Relaxed point defects in GeSe2 (P21/c)

Each is one defect in a periodic cell, named by the atoms that it adds and removes. Nearby atoms may have rearranged, and its site needn't be the most stable one. Unless it was free, the lattice is the bulk crystal's, which may come from another functional.

One interstitial Ni atom (Ge32NiSe64, charge +2, atomic moments summing to 1.8 μB), relaxed in HSE06:
97
Lattice="6.8346 0 11.8585 7.235 0 -11.8267 0 16.9374 0" pbc="T T T"
Se 7.739 11.104 -10.77
Se 8.321 0.448 -9.642
Ge 5.996 0.053 -9.456
Ge 6.024 11.006 -9.117
Ge 8.322 2.567 -8.593
Ge 8.366 8.54 -8.269
Se 6.035 8.883 -8.091
Se 6.214 12.686 -7.495
Se 9.519 10.451 -7.33
Se 5.248 16.359 -7.3
Se 6.539 2.73 -7.065
Se 8.92 6.616 -7.035
Se 5.494 10.508 -4.691
Se 4.063 14.087 -4.715
Se 4.773 6.707 -4.614
Se 7.617 14.143 -4.592
Se 11.077 14.215 -4.591
Se 8.935 0.617 -4.445
Se 8.177 4.35 -4.371
Se 8.298 8.124 -3.659
Ge 5.967 8.467 -3.566
Se 4.792 3.05 -3.49
Se 11.74 2.976 -3.418
Ge 2.484 2.61 -3.253
Ge 9.404 2.635 -3.284
Ge 2.29 13.639 -3.233
Ge 5.78 14.492 -3.178
Ge 9.35 13.754 -3.039
Ge 11.758 5.208 -2.664
Ge 4.747 5.287 -2.738
Ge 8.246 5.971 -2.677
Ge 4.545 10.99 -2.603
Ge 11.659 11.051 -2.51
Se 2.222 11.401 -2.497
Ge 8.13 0.042 -2.303
Se 9.341 11.509 -2.334
Se 5.778 16.606 -2.168
Se 5.645 12.84 -1.454
Se 12.936 12.771 -1.479
Se 5.103 9.032 -1.426
Se 12.107 9.054 -1.326
Se 2.221 14.932 -1.253
Se 2.975 5.582 -1.2
Se 9.986 5.609 -1.156
Se 6.429 5.803 -1.179
Se 9.283 15.21 -1.205
Se 1.741 1.982 -1.081
Se 8.576 2.04 -1.148
Ni 3.955 13.636 0.269
Se 4.091 11.18 1.055
Se 12.352 14.997 1.226
Se 4.675 1.719 1.283
Se 7.622 11.326 1.255
Se 11.047 11.319 1.297
Se 5.931 14.804 1.299
Se 11.625 1.825 1.39
Se 1.954 7.894 1.437
Se 8.957 7.88 1.47
Se 8.092 4.179 1.579
Se 1.032 4.254 1.606
Se 8.264 0.407 2.268
Ge 5.944 0.067 2.377
Se 4.696 5.395 2.401
Se 2.527 14.026 2.449
Se 11.695 5.481 2.508
Ge 2.241 11.641 2.502
Ge 2.393 5.895 2.648
Ge 9.369 5.867 2.653
Ge 5.828 10.941 2.701
Ge 9.32 11.694 2.861
Ge 4.636 3.17 3.167
Ge 8.175 2.56 3.264
Ge 11.672 3.25 3.259
Ge 4.779 14.293 3.326
Ge 11.661 14.349 3.386
Ge 8.092 8.451 3.589
Se 5.734 8.799 3.626
Se 9.349 13.903 3.663
Se 5.567 12.443 4.501
Se 5.043 16.315 4.471
Se 6.316 2.621 4.721
Se 2.891 2.809 4.707
Se 9.195 10.242 4.693
Se 9.905 2.9 4.794
Se 8.528 6.471 4.78
Se 7.423 14.243 7.137
Se 5.187 10.396 7.184
Se 4.546 6.641 7.305
Se 8.904 0.546 7.486
Se 7.952 4.226 7.536
Se 8.031 8.045 8.21
Ge 5.7 8.415 8.371
Ge 5.663 14.428 8.698
Ge 8.011 5.895 9.191
Ge 8.039 0.028 9.61
Se 5.726 16.54 9.774
Se 6.22 5.703 10.712

One interstitial Ni atom (Ge32NiSe64, charge +1, atomic moments summing to 1 μB), relaxed in HSE06:
97
Lattice="6.8346 0 11.8585 7.235 0 -11.8267 0 16.9374 0" pbc="T T T"
Se 7.845 11.117 -10.694
Ge 6.125 16.926 -9.47
Se 8.513 0.359 -9.297
Ge 6.032 10.945 -9.194
Ge 8.385 2.541 -8.342
Ge 8.294 8.432 -8.288
Se 5.968 8.814 -8.178
Se 6.094 12.582 -7.513
Se 5.257 16.285 -7.373
Se 9.495 10.199 -7.253
Se 8.75 6.43 -7.106
Se 6.517 2.75 -6.953
Se 5.459 10.411 -4.753
Se 11.157 14.009 -4.794
Se 7.706 14.253 -4.775
Se 4.135 14.144 -4.746
Se 9.049 0.637 -4.462
Se 4.757 6.629 -4.506
Se 8.134 4.299 -4.253
Se 8.264 8.086 -3.649
Ge 5.931 8.455 -3.52
Se 11.793 3.046 -3.423
Ge 2.438 2.667 -3.252
Ge 5.917 14.434 -3.253
Ge 9.472 2.624 -3.241
Se 4.767 2.997 -3.183
Ge 9.398 13.712 -3.237
Ge 2.365 13.762 -3.233
Ge 11.784 5.28 -2.677
Ge 4.745 5.286 -2.584
Ge 8.231 5.97 -2.609
Ge 4.675 11.102 -2.633
Ge 11.69 11.079 -2.629
Se 2.351 11.54 -2.465
Se 9.365 11.487 -2.472
Ge 8.23 16.919 -2.34
Se 5.896 16.559 -2.223
Se 5.969 12.791 -1.587
Se 12.987 12.777 -1.592
Se 5.092 9.116 -1.41
Se 12.122 9.087 -1.428
Se 9.425 15.121 -1.357
Se 2.28 15.199 -1.359
Se 1.271 2.029 -1.239
Se 8.708 1.941 -1.114
Se 10.023 5.634 -1.141
Se 2.953 5.708 -1.103
Se 6.45 5.823 -1.064
Ni 2.385 1.835 0.869
Se 7.643 11.169 1.129
Se 5.276 15.002 1.129
Se 4.066 11.325 1.18
Se 11.116 11.292 1.151
Se 12.554 14.965 1.161
Se 4.74 1.967 1.331
Se 11.878 1.82 1.352
Se 1.908 7.813 1.411
Se 8.979 7.834 1.44
Se 1.23 3.992 1.619
Se 8.127 4.144 1.607
Se 8.097 0.383 2.224
Ge 5.768 0.007 2.354
Se 11.721 5.423 2.52
Se 4.753 5.497 2.541
Ge 2.422 5.856 2.625
Ge 9.393 5.853 2.664
Ge 5.856 11.005 2.658
Ge 2.285 11.62 2.703
Ge 9.346 11.679 2.666
Ge 8.157 2.5 3.271
Ge 11.717 3.192 3.258
Ge 4.692 3.284 3.321
Ge 4.545 14.309 3.276
Ge 11.689 14.287 3.264
Se 9.355 13.93 3.372
Se 2.238 13.845 3.486
Ge 8.144 8.498 3.556
Se 5.813 8.878 3.683
Se 5.927 12.68 4.303
Se 4.914 16.335 4.465
Se 9.329 10.293 4.562
Se 6.387 2.685 4.821
Se 9.951 2.741 4.756
Se 8.601 6.529 4.781
Se 2.968 2.917 4.894
Se 5.259 10.443 7.069
Se 7.523 14.262 7.054
Se 4.574 6.668 7.258
Se 8.852 0.685 7.379
Se 8.075 4.385 7.517
Se 8.072 8.128 8.186
Ge 5.732 8.475 8.276
Ge 5.682 14.374 8.526
Ge 8.047 6.011 9.214
Ge 7.888 16.906 9.414
Se 5.569 16.536 9.479
Se 6.243 5.764 10.71

One interstitial Ni atom (Ge32NiSe64), loosely relaxed in HSE06:
97
Lattice="6.8346 0 11.8585 7.235 0 -11.8267 0 16.9374 0" pbc="T T T"
Se 7.804 11.173 -10.673
Se 8.531 0.115 -9.564
Ge 6.166 16.879 -9.548
Ge 5.995 10.972 -9.173
Ge 8.575 2.451 -8.585
Ge 8.298 8.466 -8.274
Se 5.962 8.829 -8.185
Se 6.03 12.601 -7.492
Se 5.284 16.31 -7.415
Se 6.674 2.62 -7.175
Se 9.451 10.253 -7.219
Se 8.774 6.482 -7.104
Se 7.696 14.222 -4.762
Se 5.489 10.423 -4.74
Se 4.113 14.127 -4.727
Se 11.157 14.069 -4.735
Se 9.059 0.624 -4.475
Se 4.824 6.644 -4.546
Se 8.182 4.313 -4.305
Se 8.305 8.094 -3.628
Ge 5.972 8.46 -3.522
Se 11.815 3.017 -3.425
Ge 9.486 2.62 -3.27
Se 4.812 3.001 -3.255
Ge 2.486 2.624 -3.162
Ge 2.356 13.737 -3.199
Ge 9.386 13.715 -3.209
Ge 5.902 14.422 -3.247
Ge 11.814 5.258 -2.699
Ge 4.787 5.281 -2.636
Ge 8.269 5.955 -2.632
Ge 4.68 11.087 -2.622
Ge 11.703 11.066 -2.629
Se 2.352 11.496 -2.472
Se 9.377 11.479 -2.471
Ge 8.213 16.928 -2.359
Se 5.879 16.564 -2.255
Se 5.95 12.792 -1.564
Se 12.986 12.752 -1.564
Se 5.116 9.099 -1.41
Se 12.133 9.069 -1.429
Se 2.284 15.102 -1.281
Se 9.369 15.125 -1.333
Se 10.058 5.62 -1.161
Se 1.419 2 -1.099
Se 8.69 1.958 -1.146
Se 3.013 5.676 -1.135
Se 6.484 5.804 -1.097
Se 12.405 14.906 1.141
Se 5.212 15.035 1.139
Ni 2.121 2.081 1.205
Se 7.607 11.188 1.16
Se 4.023 11.328 1.196
Se 11.059 11.302 1.188
Se 11.887 1.766 1.258
Se 4.517 1.984 1.388
Se 1.944 7.905 1.434
Se 1.105 4.23 1.522
Se 9.008 7.842 1.454
Se 8.16 4.166 1.577
Se 8.001 0.414 2.143
Ge 5.662 0.076 2.34
Se 11.768 5.414 2.508
Se 4.748 5.538 2.551
Ge 2.404 5.889 2.596
Ge 9.442 5.844 2.657
Ge 5.812 11.019 2.675
Ge 2.25 11.651 2.727
Ge 9.299 11.696 2.713
Ge 8.19 2.508 3.228
Ge 11.794 3.142 3.156
Ge 4.695 3.324 3.339
Ge 4.507 14.342 3.288
Ge 11.624 14.312 3.283
Se 9.291 13.932 3.448
Se 2.204 13.871 3.506
Ge 8.131 8.483 3.558
Se 5.798 8.875 3.671
Se 5.866 12.691 4.322
Se 4.889 16.36 4.477
Se 9.281 10.286 4.591
Se 10.029 2.679 4.674
Se 6.439 2.728 4.792
Se 8.609 6.51 4.768
Se 2.956 2.962 4.88
Se 5.283 10.426 7.075
Se 7.506 14.245 7.1
Se 4.6 6.658 7.245
Se 8.888 0.63 7.492
Se 8.106 4.307 7.553
Se 8.096 8.097 8.188
Ge 5.758 8.454 8.281
Ge 5.688 14.393 8.592
Ge 8.085 5.969 9.208
Se 5.626 16.535 9.59
Ge 7.959 16.898 9.56
Se 6.263 5.756 10.689
